Relaxed structures from a DFT study of an O vacancy near the interface of amorphous SiO2 on amorphous InGaZnO4 (model 2)

They can include metastable forms and reference structures, such as a clean host or a free molecule. Learned potentials proposed many of the starting structures, and made any amorphous part.

A reaction's end (Ga20H2In20O149Si35Zn20), relaxed in r2SCAN:
246
Lattice="11 0 0 0 11 0 0 0 26.7144" pbc="T T T"
In 10.948 8.992 0.044
O 6.925 1.35 0.104
In 8.375 5.611 0.144
O 3.504 8.978 0.13
Zn 9.004 1.173 0.203
Zn 10.802 3.471 0.601
O 7.244 3.819 0.591
O 6.719 6.8 0.748
Zn 5.797 0.014 0.794
O 6.718 9.361 0.906
O 9.683 10.528 0.935
Ga 2.498 10.461 1.064
Zn 2.627 7.493 1.234
O 9.717 7.809 1.318
O 4.169 0.014 1.716
O 3.936 6.184 1.711
O 9.601 2.414 1.756
Zn 2.391 2.511 1.83
O 1.408 9.134 1.797
O 1.089 4.038 2.022
O 1.562 0.822 2.099
H 5.046 2.472 2.082
O 9.081 5.284 2.143
H 5.657 2.058 2.203
In 8.463 9.239 2.233
Zn 10.517 0.717 2.398
Zn 10.664 6.569 2.396
In 5.704 6.667 2.596
In 7.877 3.236 2.748
O 1.466 6.806 2.956
O 3.502 3.276 3.176
In 2.846 5.243 3.265
Ga 4.521 10.317 3.42
O 7.408 7.716 3.463
O 8.945 10.842 3.502
Ga 1.595 8.572 3.632
O 6.734 5.095 3.687
O 3.507 8.792 3.694
O 6.333 10.442 3.694
In 0.052 3.621 3.767
Ga 8.456 5.981 3.843
Zn 1.777 0.741 4.157
Ga 7.409 0.98 4.178
O 0.117 1.657 4.285
O 4.433 6.356 4.417
O 9.998 6.811 4.435
O 3.642 0.553 4.463
Zn 4.562 2.385 4.523
O 9.188 4.111 4.464
O 0.805 9.979 4.59
Zn 6.887 8.871 5.046
Zn 10.006 0.089 5.145
O 1.454 4.704 5.131
Ga 5.715 5.258 5.372
Ga 3.706 7.805 5.447
O 1.77 7.815 5.541
O 8.529 1.364 5.689
O 5.802 1.45 5.819
O 4.427 3.937 5.763
O 5.049 9.123 5.931
In 0.185 6.375 6.123
O 8.304 9.625 6.141
O 6.648 6.794 6.162
Ga 2.643 3.776 6.273
O 2.443 1.923 6.411
In 9.045 3.298 6.441
O 7.042 4.274 6.406
Ga 1.05 9.504 6.444
In 4.252 0.146 6.479
O 10.963 0.028 6.907
O 3.952 6.8 7.043
O 9.538 5.351 7.148
O 2.654 9.934 7.247
Zn 6.139 2.753 7.255
Ga 7.725 5.82 7.342
Zn 8.151 0.429 7.36
Ga 0.91 1.504 7.418
O 10.835 8.366 7.441
O 10.887 3.034 7.471
Zn 5.592 7.836 7.462
Ga 9.014 8.819 7.599
O 8.018 2.278 8.142
O 2.656 4.218 8.057
O 1.046 6.19 8.18
Ga 2.968 6.087 8.396
O 8.169 7.414 8.411
O 4.503 0.61 8.541
Zn 0.207 4.486 8.739
O 8.401 10.128 8.819
Zn 3.336 2.537 8.852
O 5.368 3.104 8.983
O 1.688 1.42 9.097
O 7.232 5.2 9.086
O 5.421 8.755 9.061
In 3.551 9.738 9.14
Ga 0.643 7.85 9.222
O 2.572 7.778 9.563
Ga 8.614 2.73 9.819
O 4.222 5.83 9.797
Ga 8.745 6.152 9.826
Ga 5.662 4.673 9.919
O 0.503 9.594 10.039
Zn 9.83 10.57 10.082
O 9.96 1.511 10.16
O 9.525 4.383 10.179
O 10.33 7.094 10.252
In 7.024 8.918 10.331
In 5.3 1.358 10.391
Ga 0.699 1.982 10.514
O 3.694 2.625 10.843
O 1.057 3.816 10.802
O 3.499 10.6 11.033
O 7.354 2.164 11.091
Ga 3.737 7.105 11.141
O 7.899 7.093 11.197
O 6.097 10.64 11.306
Ga 2.758 3.917 11.643
O 8.717 9.724 11.553
In 1.59 10.117 11.733
O 5.898 4.744 11.757
Zn 10.589 4.664 11.925
O 5.347 7.89 11.87
O 0.909 1.1 12.097
O 3.009 5.689 12.221
In 9.673 7.933 12.259
O 2.746 8.277 12.291
In 7.628 0.401 12.451
Zn 6.929 3.394 12.662
In 4.424 9.676 12.737
In 6.707 6.406 12.786
O 10.81 6.293 12.856
Zn 1.493 7.05 13.163
O 0.329 9.061 13.291
O 2.596 3.423 13.414
O 6.206 1.846 13.496
O 8.092 4.729 13.531
O 10.355 3.46 13.612
O 8.191 7.563 13.849
O 2.457 10.508 13.79
O 9 0.723 13.851
In 0.969 2.096 13.888
O 5.64 10.479 14.183
In 3.481 5.074 14.255
O 5.291 6.222 14.412
Si 1.159 9.858 14.476
Si 9.187 4.094 14.578
Si 5.637 0.993 14.761
O 0.185 0.068 14.995
O 2.193 6.503 15.076
Si 9.543 10.983 15.146
O 4.174 1.526 15.226
O 8.988 9.493 15.341
O 8.315 3.026 15.437
Si 8.188 8.103 15.372
O 4.047 8.238 15.631
O 1.661 2.473 15.73
Si 5.316 7.234 15.715
O 1.459 8.918 15.748
O 9.861 5.019 15.751
O 6.62 8.145 15.808
O 6.616 1.148 16.058
Si 3.186 2.405 16.135
O 3.906 3.975 16.148
Si 2.539 7.765 16.055
O 9.21 0.787 16.499
Si 8.004 1.857 16.502
O 8.883 7.237 16.527
O 5.112 6.214 16.958
Si 9.412 5.828 17.086
Si 4.668 4.735 17.427
O 2.551 7.508 17.635
O 3.192 1.931 17.667
O 5.932 3.883 17.873
O 8.249 5.062 17.915
O 7.993 2.419 18.014
O 10.581 6.145 18.158
O 0.772 0.75 18.399
Si 7.415 3.827 18.532
O 3.634 4.816 18.637
Si 2.039 1.744 18.779
O 1.409 3.158 19.243
Si 2.585 7.895 19.207
O 9.894 9.739 19.243
O 3.001 9.43 19.477
Si 10.87 0.025 19.553
Si 10.866 6.516 19.719
O 1.142 7.498 19.793
O 2.91 1.057 19.965
O 3.661 7.015 20.011
O 7.383 3.855 20.142
Si 3.797 5.421 20.142
O 9.926 1.103 20.332
O 9.693 7.393 20.431
O 0.125 5.11 20.503
Si 2.568 10.588 20.539
Si 1.262 3.955 20.647
Si 9.3 8.96 20.587
O 0.97 10.497 20.634
O 5.255 5.191 20.718
O 7.705 9.024 20.934
O 2.652 4.709 21.021
Si 6.481 4.4 21.379
Si 9.397 0.56 21.777
O 0.994 2.818 21.763
O 9.825 9.948 21.821
O 7.775 0.508 21.877
O 3.192 10.473 21.996
O 5.855 3.181 22.233
Si 7.242 9.981 22.195
O 7.294 5.421 22.297
O 5.648 9.853 22.275
O 10.041 1.488 22.926
Si 4.416 10.57 23.023
Si 0.469 2.228 23.165
O 4.896 1.054 23.426
O 9.574 4.916 23.419
O 8.779 7.344 23.374
Si 5.302 2.596 23.617
Si 8.226 5.823 23.553
O 7.828 9.685 23.684
O 1.39 1.18 24.006
O 3.935 3.326 24.159
O 0.486 3.455 24.2
O 0.886 5.986 24.267
Si 8.847 8.618 24.375
O 3.932 9.85 24.375
Si 10.753 4.846 24.495
O 6.451 2.814 24.753
O 3.169 7.305 24.767
O 10.293 9.118 24.811
O 7.54 5.588 24.968
Si 2.011 6.341 25.374
Si 3.988 8.579 25.361
O 5.555 8.18 25.453
Si 1.202 1.228 25.634
Si 3.432 3.489 25.689
O 8.145 8.163 25.79
O 2.711 4.922 25.883
O 10.232 4.846 26.052
O 10.78 1.8 26.151
O 2.374 2.316 26.238
O 1.511 10.755 26.225
Si 6.345 2.849 26.379
Si 6.725 8.133 26.538
O 4.737 3.175 26.641
O 1.273 7.112 26.586

A reaction's end (Ga20H2In20O149Si35Zn20), relaxed in r2SCAN:
246
Lattice="11 0 0 0 11 0 0 0 26.7144" pbc="T T T"
In 8.226 5.653 0.009
O 1.295 6.962 0.003
O 3.473 8.996 0.148
In 10.988 9.024 0.076
Zn 8.863 1.005 0.199
O 6.869 1.323 0.27
Zn 10.484 3.347 0.453
O 7.142 3.859 0.56
O 6.635 6.856 0.7
O 6.862 9.423 0.93
O 9.716 10.491 0.999
Ga 2.501 10.506 1.091
Zn 2.715 7.549 1.296
O 9.854 7.739 1.309
Zn 5.968 0.081 1.401
Zn 2.053 2.681 1.561
Zn 10.998 6.178 1.62
O 9.377 2.293 1.671
O 0.672 4.196 1.759
O 3.96 6.173 1.787
O 1.43 9.138 1.805
O 4.122 10.971 1.834
O 1.506 0.887 2.026
O 8.994 5.336 2.013
In 8.596 9.143 2.275
Zn 10.455 0.758 2.439
H 5.457 2.589 2.624
In 7.949 3.483 2.625
In 5.773 6.651 2.598
O 1.388 6.749 2.958
O 2.693 3.325 3.258
In 2.906 5.39 3.434
O 7.453 7.711 3.438
Ga 4.469 10.275 3.546
O 6.292 10.574 3.477
Ga 1.498 8.51 3.632
O 8.961 10.751 3.595
H 7.353 2.101 3.68
O 6.856 5.113 3.67
O 3.444 8.753 3.713
Zn 4.437 2.509 3.794
In 0.318 3.673 3.791
Ga 8.673 6.053 3.771
Zn 1.848 0.785 4.047
O 0.158 1.685 4.216
O 9.36 4.157 4.371
O 3.731 0.691 4.482
Ga 7.448 0.669 4.512
O 4.528 6.367 4.46
O 0.884 10.011 4.579
O 9.876 6.997 4.726
Zn 6.966 8.584 5.15
Zn 10.166 0.111 5.154
O 1.52 4.78 5.247
Ga 5.801 5.148 5.306
O 4.486 3.769 5.388
O 1.77 7.803 5.54
Ga 3.721 7.847 5.462
O 8.735 1.328 5.741
O 5.111 9.13 5.8
O 8.246 9.616 6.141
O 6.221 1.019 6.185
Ga 2.791 3.712 6.199
In 0.202 6.383 6.184
O 6.651 6.734 6.174
In 9.144 3.276 6.372
O 7.081 4.213 6.378
Ga 1.133 9.494 6.443
In 4.273 0.259 6.499
O 2.527 1.89 6.483
O 0.084 0.004 6.926
O 3.951 6.858 7.05
O 9.566 5.271 7.216
O 2.776 9.882 7.196
Zn 7.91 0.413 7.34
Zn 6.277 2.691 7.316
Ga 7.76 5.785 7.337
O 10.973 3.041 7.438
Ga 0.966 1.504 7.458
Zn 5.603 7.833 7.455
O 10.888 8.375 7.469
Ga 9.06 8.851 7.574
O 2.919 4.233 7.938
O 8.112 2.31 8.142
O 1.075 6.142 8.229
Ga 2.992 6.072 8.383
O 8.231 7.408 8.355
O 4.466 0.65 8.585
Zn 0.03 4.527 8.703
O 8.409 10.137 8.803
Zn 3.361 2.555 8.853
O 5.436 3.088 8.994
O 5.465 8.807 9.02
O 1.712 1.44 9.146
O 7.213 5.246 9.078
In 3.575 9.75 9.143
Ga 0.665 7.855 9.244
O 2.59 7.802 9.561
Ga 8.623 2.737 9.834
O 4.225 5.843 9.804
Ga 8.733 6.194 9.821
Ga 5.659 4.674 9.919
O 0.517 9.608 10.048
Zn 9.849 10.595 10.046
O 9.972 1.53 10.2
O 9.51 4.411 10.187
O 10.338 7.104 10.262
In 7.052 8.967 10.309
In 5.29 1.367 10.429
Ga 0.705 2.01 10.543
O 3.732 2.698 10.838
O 1.054 3.831 10.843
O 3.517 10.614 11.046
O 7.366 2.18 11.108
Ga 3.727 7.115 11.142
O 7.893 7.14 11.184
O 6.115 10.652 11.315
O 8.742 9.757 11.54
Ga 2.749 3.935 11.663
In 1.599 10.135 11.74
O 5.912 4.763 11.755
Zn 10.591 4.696 11.929
O 5.334 7.902 11.862
O 0.932 1.115 12.118
O 3.004 5.705 12.232
In 9.675 7.964 12.258
O 2.736 8.287 12.29
In 7.657 0.426 12.441
Zn 6.921 3.409 12.675
In 4.425 9.675 12.747
In 6.702 6.433 12.774
O 10.794 6.317 12.873
Zn 1.485 7.064 13.165
O 0.328 9.078 13.298
O 2.607 3.43 13.432
O 6.201 1.846 13.491
O 8.081 4.748 13.544
O 10.346 3.476 13.612
O 8.177 7.591 13.84
O 2.467 10.505 13.803
O 9.009 0.725 13.863
In 0.958 2.119 13.899
O 5.624 10.48 14.197
In 3.486 5.09 14.258
O 5.292 6.239 14.414
Si 1.163 9.865 14.485
Si 9.178 4.103 14.58
Si 5.629 0.996 14.759
O 0.193 0.075 15.01
O 2.185 6.509 15.071
O 4.17 1.54 15.229
Si 9.551 10.982 15.155
O 8.309 3.026 15.431
Si 8.178 8.112 15.37
O 8.999 9.49 15.355
O 4.037 8.243 15.644
O 1.649 2.485 15.741
Si 5.312 7.246 15.72
O 9.855 5.014 15.762
O 6.611 8.164 15.81
O 1.452 8.921 15.758
O 6.612 1.147 16.053
Si 3.177 2.415 16.135
O 3.894 3.985 16.149
Si 2.528 7.764 16.056
O 9.209 0.787 16.505
Si 8.001 1.854 16.493
O 8.854 7.226 16.522
O 5.109 6.22 16.963
Si 9.397 5.828 17.09
Si 4.661 4.741 17.424
O 2.534 7.478 17.632
O 3.176 1.936 17.666
O 5.927 3.883 17.853
O 8.249 5.057 17.935
O 7.988 2.413 18.005
O 10.568 6.167 18.154
O 0.745 0.751 18.396
Si 7.404 3.815 18.522
O 3.631 4.807 18.64
Si 2.017 1.742 18.771
O 1.385 3.153 19.244
Si 2.578 7.878 19.199
O 9.863 9.739 19.251
O 2.98 9.421 19.442
Si 10.846 0.023 19.551
Si 10.852 6.519 19.717
O 1.142 7.481 19.804
O 2.886 1.051 19.956
O 3.664 7.008 20.006
O 7.344 3.807 20.13
Si 3.777 5.411 20.145
O 9.901 1.102 20.332
O 9.69 7.398 20.442
O 0.087 5.104 20.492
Si 2.551 10.573 20.51
Si 1.228 3.957 20.64
Si 9.286 8.959 20.602
O 0.953 10.485 20.62
O 5.213 5.139 20.752
O 2.613 4.72 21.015
O 7.696 9.002 20.971
Si 6.484 4.393 21.374
Si 9.36 0.562 21.774
O 0.957 2.837 21.773
O 9.812 9.958 21.828
O 7.739 0.488 21.885
O 3.2 10.431 21.951
O 7.344 5.48 22.166
Si 7.233 9.956 22.233
O 5.933 3.208 22.323
O 5.646 9.78 22.341
O 9.985 1.51 22.918
Si 4.391 10.534 23.013
Si 0.416 2.237 23.162
O 9.602 4.963 23.346
O 4.886 1.027 23.358
O 8.805 7.369 23.356
Si 8.233 5.848 23.458
Si 5.32 2.545 23.643
O 7.852 9.697 23.722
O 1.335 1.166 23.982
O 3.938 3.264 24.173
O 0.43 3.448 24.223
O 0.908 5.976 24.328
Si 8.863 8.612 24.392
O 3.829 9.842 24.351
Si 10.731 4.869 24.471
O 6.416 2.683 24.838
O 7.469 5.555 24.821
O 10.304 9.108 24.849
O 3.179 7.288 24.869
Si 2.043 6.283 25.443
Si 3.975 8.619 25.386
O 5.567 8.332 25.461
Si 1.121 1.173 25.603
Si 3.415 3.419 25.69
O 8.144 8.092 25.782
O 2.749 4.867 25.904
O 10.123 4.884 25.999
O 10.666 1.687 26.09
O 2.266 2.31 26.21
O 1.496 10.729 26.218
Si 6.27 2.764 26.46
Si 6.729 8.236 26.554
O 4.657 3.061 26.696

A reaction's end (Ga20H2In20O149Si35Zn20), relaxed in r2SCAN:
246
Lattice="11 0 0 0 11 0 0 0 26.7144" pbc="T T T"
In 10.946 8.993 0.044
O 6.923 1.35 0.105
In 8.374 5.611 0.144
O 3.503 8.979 0.13
Zn 9.003 1.173 0.204
Zn 10.8 3.472 0.601
O 7.242 3.819 0.592
O 6.719 6.8 0.748
Zn 5.795 0.014 0.794
O 6.717 9.361 0.907
O 9.681 10.528 0.935
Ga 2.497 10.462 1.064
Zn 2.627 7.494 1.234
O 9.716 7.81 1.319
O 4.168 0.014 1.717
O 3.935 6.184 1.712
O 9.6 2.414 1.756
Zn 2.389 2.513 1.828
O 1.407 9.135 1.797
O 1.087 4.04 2.022
O 1.56 0.823 2.098
H 5.043 2.474 2.091
O 9.079 5.284 2.143
H 5.654 2.059 2.209
In 8.461 9.24 2.234
Zn 10.515 0.718 2.398
Zn 10.662 6.569 2.397
In 5.704 6.666 2.596
In 7.877 3.236 2.748
O 1.465 6.807 2.956
O 3.498 3.277 3.177
In 2.846 5.244 3.266
Ga 4.52 10.318 3.421
O 7.407 7.717 3.463
O 8.945 10.844 3.503
Ga 1.593 8.572 3.632
O 6.733 5.096 3.689
O 3.505 8.793 3.696
O 6.332 10.443 3.696
In 0.051 3.622 3.768
Ga 8.456 5.981 3.843
Zn 1.776 0.739 4.152
Ga 7.409 0.983 4.181
O 0.119 1.659 4.287
O 4.432 6.357 4.417
O 9.998 6.811 4.432
O 3.64 0.554 4.464
Zn 4.557 2.388 4.527
O 9.187 4.11 4.465
O 0.804 9.979 4.59
Zn 6.886 8.872 5.046
Zn 10.006 0.093 5.145
O 1.452 4.705 5.133
Ga 5.713 5.26 5.374
Ga 3.704 7.806 5.447
O 1.768 7.816 5.542
O 8.53 1.369 5.691
O 5.801 1.453 5.817
O 4.422 3.941 5.766
O 5.047 9.124 5.931
In 0.181 6.375 6.125
O 8.303 9.627 6.141
O 6.646 6.798 6.162
Ga 2.64 3.779 6.277
O 2.449 1.926 6.42
In 9.048 3.304 6.446
O 7.04 4.277 6.406
Ga 1.05 9.504 6.444
In 4.252 0.147 6.479
O 10.963 0.029 6.906
O 3.953 6.8 7.041
O 9.533 5.357 7.14
O 2.653 9.936 7.248
Zn 6.142 2.754 7.255
Ga 7.724 5.824 7.341
Zn 8.155 0.432 7.361
Ga 0.911 1.503 7.418
O 10.834 8.367 7.442
O 10.892 3.037 7.475
Zn 5.591 7.838 7.461
Ga 9.012 8.82 7.6
O 8.02 2.281 8.144
O 2.645 4.22 8.065
O 1.047 6.194 8.18
Ga 2.969 6.093 8.397
O 8.168 7.416 8.414
O 4.505 0.61 8.541
Zn 3.339 2.532 8.848
Zn 0.261 4.468 8.754
O 8.402 10.13 8.819
O 5.367 3.105 8.981
O 1.689 1.417 9.097
O 7.235 5.198 9.085
O 5.421 8.756 9.061
In 3.551 9.739 9.141
Ga 0.643 7.851 9.222
O 2.574 7.779 9.564
Ga 8.617 2.732 9.821
O 4.225 5.832 9.795
Ga 8.751 6.148 9.825
Ga 5.666 4.674 9.917
O 0.505 9.595 10.039
Zn 9.83 10.569 10.083
O 9.961 1.51 10.161
O 9.525 4.382 10.187
O 10.332 7.095 10.253
In 7.025 8.913 10.33
In 5.303 1.358 10.391
Ga 0.699 1.977 10.514
O 3.693 2.621 10.841
O 1.058 3.816 10.792
O 3.499 10.6 11.034
O 7.354 2.162 11.091
Ga 3.739 7.105 11.14
O 7.901 7.088 11.195
O 6.097 10.638 11.304
Ga 2.76 3.917 11.639
O 8.717 9.721 11.553
In 1.591 10.114 11.734
O 5.898 4.742 11.755
Zn 10.585 4.662 11.926
O 5.349 7.889 11.869
O 0.91 1.099 12.098
O 3.01 5.688 12.217
In 9.674 7.93 12.258
O 2.749 8.275 12.292
In 7.627 0.399 12.45
Zn 6.93 3.392 12.66
In 4.426 9.675 12.736
In 6.708 6.404 12.784
O 10.812 6.29 12.855
Zn 1.494 7.049 13.162
O 0.329 9.059 13.29
O 2.593 3.423 13.409
O 6.206 1.845 13.495
O 8.092 4.726 13.532
O 10.355 3.458 13.612
O 8.192 7.56 13.848
O 2.457 10.507 13.79
O 8.999 0.721 13.851
In 0.969 2.094 13.89
O 5.641 10.478 14.183
In 3.48 5.072 14.253
O 5.29 6.22 14.409
Si 1.159 9.856 14.476
Si 9.187 4.092 14.579
Si 5.637 0.992 14.76
O 0.185 0.067 14.995
O 2.194 6.502 15.075
Si 9.542 10.981 15.146
O 4.174 1.525 15.225
O 8.99 9.489 15.34
O 8.317 3.024 15.439
Si 8.188 8.101 15.371
O 4.046 8.237 15.629
O 1.663 2.474 15.73
Si 5.316 7.233 15.712
O 1.459 8.916 15.747
O 9.861 5.017 15.75
O 6.62 8.144 15.804
O 6.615 1.148 16.058
Si 3.187 2.404 16.135
O 3.908 3.973 16.146
Si 2.539 7.764 16.054
O 9.209 0.784 16.5
Si 8.004 1.855 16.502
O 8.88 7.234 16.528
O 5.114 6.213 16.956
Si 9.412 5.826 17.086
Si 4.669 4.735 17.425
O 2.553 7.506 17.634
O 3.193 1.93 17.666
O 5.933 3.883 17.872
O 8.252 5.058 17.916
O 7.992 2.416 18.015
O 10.582 6.146 18.157
O 0.772 0.75 18.398
Si 7.416 3.825 18.532
O 3.635 4.816 18.636
Si 2.039 1.743 18.779
O 1.41 3.158 19.242
Si 2.586 7.895 19.206
O 9.893 9.739 19.242
O 3.002 9.43 19.476
Si 10.87 0.024 19.552
Si 10.867 6.516 19.718
O 1.143 7.499 19.792
O 2.91 1.056 19.965
O 3.662 7.015 20.01
O 7.384 3.853 20.142
Si 3.798 5.421 20.141
O 9.927 1.103 20.331
O 9.694 7.394 20.43
O 0.126 5.11 20.502
Si 2.568 10.586 20.538
Si 1.262 3.954 20.646
Si 9.3 8.96 20.587
O 0.97 10.495 20.632
O 5.255 5.189 20.717
O 7.705 9.024 20.934
O 2.653 4.709 21.02
Si 6.481 4.399 21.379
Si 9.397 0.56 21.777
O 0.994 2.818 21.762
O 9.825 9.948 21.82
O 7.775 0.509 21.876
O 3.191 10.471 21.996
O 5.854 3.181 22.233
Si 7.242 9.981 22.194
O 7.293 5.421 22.296
O 5.648 9.854 22.273
O 10.041 1.489 22.925
Si 4.415 10.57 23.022
Si 0.469 2.229 23.165
O 4.893 1.055 23.424
O 9.574 4.917 23.418
O 8.778 7.344 23.374
Si 5.301 2.596 23.617
Si 8.226 5.823 23.553
O 7.828 9.685 23.684
O 1.389 1.18 24.006
O 3.934 3.327 24.16
O 0.487 3.456 24.199
O 0.885 5.987 24.267
Si 8.846 8.618 24.375
O 3.932 9.85 24.374
Si 10.752 4.847 24.495
O 6.449 2.813 24.754
O 3.168 7.306 24.767
O 10.292 9.118 24.811
O 7.54 5.588 24.968
Si 2.01 6.341 25.375
Si 3.987 8.579 25.361
O 5.554 8.18 25.453
Si 1.2 1.228 25.634
Si 3.43 3.49 25.69
O 8.144 8.163 25.79
O 2.71 4.922 25.884
O 10.231 4.846 26.052
O 10.777 1.8 26.151
O 2.372 2.317 26.238
O 1.51 10.756 26.225
Si 6.344 2.848 26.38
Si 6.724 8.133 26.538
O 4.736 3.175 26.642
O 1.272 7.113 26.587

A reaction's end (Ga20H2In20O149Si35Zn20), relaxed in r2SCAN:
246
Lattice="11 0 0 0 11 0 0 0 26.7144" pbc="T T T"
In 8.409 5.792 0.005
In 0.016 9.065 0.117
Zn 9.105 1.21 0.212
O 7.471 3.886 0.249
O 3.575 9.069 0.171
Zn 10.845 3.578 0.56
O 6.711 6.891 0.731
Zn 5.948 0.208 0.895
O 6.826 9.489 0.927
O 9.781 10.604 1.043
Ga 2.607 10.532 1.121
Zn 2.675 7.561 1.241
O 9.75 7.895 1.377
Zn 2.47 2.529 1.746
O 3.951 6.228 1.694
O 4.311 0.075 1.799
O 9.719 2.49 1.793
O 1.483 9.189 1.811
O 1.133 4.063 2.019
O 9.033 5.346 2.056
O 1.708 0.85 2.202
H 6.696 2.247 2.269
In 8.474 9.286 2.33
Zn 10.62 0.75 2.446
In 7.928 3.443 2.42
Zn 10.661 6.601 2.418
In 5.713 6.637 2.593
O 1.474 6.83 2.936
O 3.667 3.322 2.963
In 2.819 5.212 3.177
O 7.443 7.626 3.463
Ga 4.557 10.25 3.465
Ga 1.63 8.578 3.636
O 8.826 10.911 3.575
In 0.007 3.564 3.7
O 6.721 5.045 3.655
O 3.53 8.742 3.71
Ga 8.446 5.939 3.832
O 6.338 10.175 3.823
O 0.139 1.609 4.248
H 6.342 1.907 4.221
Zn 4.733 2.344 4.18
Zn 1.896 0.803 4.328
O 9.105 4.019 4.356
O 4.401 6.222 4.423
O 10.025 6.69 4.427
O 3.841 0.563 4.561
O 0.882 9.984 4.616
Ga 7.264 0.589 4.672
Zn 10.045 0.083 5.14
O 1.492 4.607 5.061
Zn 6.856 8.604 5.144
Ga 5.692 5.104 5.336
Ga 3.688 7.667 5.465
O 1.766 7.75 5.542
O 4.502 3.637 5.681
O 8.616 1.311 5.762
O 5.002 8.947 5.992
In 0.224 6.292 6.11
O 6.6 6.685 6.146
O 8.303 9.517 6.07
Ga 2.682 3.61 6.167
O 2.302 1.785 6.281
In 9.025 3.247 6.401
O 7.007 4.174 6.411
O 6.192 0.819 6.457
Ga 1.051 9.447 6.462
In 4.298 10.97 6.574
O 10.949 10.94 6.926
O 3.932 6.626 7.046
O 9.518 5.286 7.106
Zn 6.15 2.648 7.319
Ga 7.698 5.75 7.33
O 2.646 9.832 7.287
Zn 7.913 0.407 7.448
Ga 0.844 1.453 7.424
O 10.86 3 7.433
O 10.84 8.287 7.442
Zn 5.52 7.692 7.527
Ga 9.018 8.796 7.561
O 2.723 4.078 7.939
O 8.039 2.303 8.176
O 1.029 6.076 8.187
Ga 2.931 5.918 8.385
O 8.168 7.366 8.351
O 4.335 0.591 8.629
Zn 0.004 4.468 8.692
O 8.381 10.07 8.809
Zn 3.297 2.455 8.869
O 5.362 3.026 9.032
O 1.613 1.392 9.099
O 7.16 5.211 9.082
O 5.38 8.725 9.067
Ga 0.63 7.792 9.223
In 3.481 9.679 9.209
O 2.541 7.707 9.566
O 4.141 5.725 9.822
Ga 8.685 6.159 9.815
Ga 8.582 2.704 9.855
Ga 5.624 4.612 9.934
O 0.502 9.554 10.037
Zn 9.83 10.542 10.047
O 9.922 1.482 10.209
O 9.475 4.382 10.167
O 10.294 7.064 10.241
In 7.001 8.927 10.314
In 5.221 1.305 10.457
Ga 0.662 1.967 10.534
O 1.012 3.791 10.834
O 3.63 2.596 10.856
O 7.324 2.148 11.122
Ga 3.675 7.056 11.14
O 3.481 10.567 11.094
O 7.852 7.106 11.179
O 6.085 10.606 11.328
O 8.713 9.721 11.537
Ga 2.709 3.891 11.662
O 5.869 4.716 11.767
In 1.55 10.095 11.757
Zn 10.558 4.662 11.917
O 5.279 7.843 11.876
O 0.895 1.081 12.115
O 2.955 5.661 12.241
In 9.64 7.929 12.249
O 2.687 8.242 12.291
In 7.634 0.396 12.436
Zn 6.897 3.371 12.691
In 6.672 6.391 12.771
In 4.378 9.613 12.789
O 10.756 6.286 12.857
Zn 1.447 7.017 13.172
O 0.282 9.051 13.305
O 2.582 3.391 13.436
O 6.165 1.808 13.493
O 8.073 4.726 13.515
O 10.338 3.459 13.611
O 9.001 0.746 13.838
O 8.147 7.565 13.829
O 2.431 10.466 13.814
In 0.938 2.086 13.903
O 5.589 10.447 14.217
In 3.461 5.051 14.26
O 5.275 6.189 14.412
Si 1.121 9.833 14.491
Si 9.167 4.097 14.567
Si 5.603 0.967 14.77
O 0.161 0.051 15.011
O 2.159 6.474 15.071
Si 9.517 10.991 15.136
O 4.149 1.516 15.248
O 8.922 9.516 15.308
O 8.283 3.03 15.417
Si 8.158 8.109 15.35
O 4.018 8.212 15.59
O 9.843 5.021 15.739
Si 5.293 7.213 15.704
O 1.629 2.445 15.75
O 6.597 8.12 15.811
O 1.419 8.884 15.757
Si 2.514 7.74 16.036
O 6.598 1.14 16.054
Si 3.155 2.394 16.151
O 3.859 3.972 16.16
O 9.191 0.796 16.489
Si 7.982 1.861 16.486
O 8.904 7.267 16.492
O 5.085 6.207 16.955
Si 9.384 5.846 17.063
Si 4.635 4.732 17.428
O 2.555 7.48 17.613
O 3.176 1.941 17.69
O 8.177 5.098 17.838
O 5.894 3.862 17.854
O 7.986 2.442 17.991
O 10.522 6.135 18.176
O 0.753 0.789 18.432
Si 7.389 3.849 18.483
O 3.626 4.844 18.656
Si 2.031 1.769 18.812
Si 2.555 7.926 19.168
O 1.426 3.192 19.277
O 9.862 9.783 19.286
O 2.974 9.467 19.396
Si 10.861 0.053 19.586
Si 10.848 6.549 19.717
O 1.097 7.567 19.732
O 2.899 1.071 19.997
O 3.607 7.065 20.019
O 7.392 3.908 20.088
Si 3.812 5.48 20.145
O 9.948 1.141 20.388
O 0.175 5.169 20.52
O 9.685 7.423 20.455
Si 2.566 10.579 20.516
Si 9.302 8.992 20.639
O 0.97 10.49 20.638
Si 1.3 4.003 20.674
O 5.307 5.339 20.664
O 2.707 4.733 21.05
O 7.715 9.062 21.013
Si 6.515 4.507 21.314
Si 9.429 0.595 21.835
O 1.017 2.877 21.797
O 7.807 0.553 21.945
O 9.847 9.979 21.869
O 3.212 10.374 21.953
O 5.82 3.307 22.138
O 7.403 5.501 22.192
Si 7.271 10.028 22.273
O 5.683 9.886 22.364
O 10.095 1.514 22.98
Si 4.399 10.614 23.001
O 4.797 1.153 23.239
Si 0.51 2.283 23.202
O 9.674 5.037 23.379
O 8.872 7.448 23.359
Si 5.284 2.659 23.497
Si 8.304 5.92 23.468
O 7.872 9.75 23.763
O 1.463 1.254 24.037
O 3.97 3.41 24.134
O 0.509 3.515 24.231
O 1.017 6.036 24.253
Si 8.909 8.681 24.414
O 3.921 9.979 24.402
Si 10.835 4.946 24.475
O 6.493 2.788 24.572
O 7.554 5.682 24.842
O 3.272 7.398 24.807
O 10.336 9.199 24.891
Si 2.116 6.41 25.385
Si 4.046 8.707 25.387
O 5.633 8.384 25.458
Si 1.299 1.302 25.666
Si 3.552 3.563 25.688
O 8.203 8.156 25.817
O 2.83 4.995 25.901
O 10.295 4.982 26.026
O 10.876 1.871 26.19
Si 6.488 2.876 26.192
O 2.481 2.396 26.258
O 1.606 10.846 26.284
O 4.9 3.208 26.57
O 1.34 7.175 26.58
Si 6.771 8.258 26.57
O 7.067 1.382 26.653
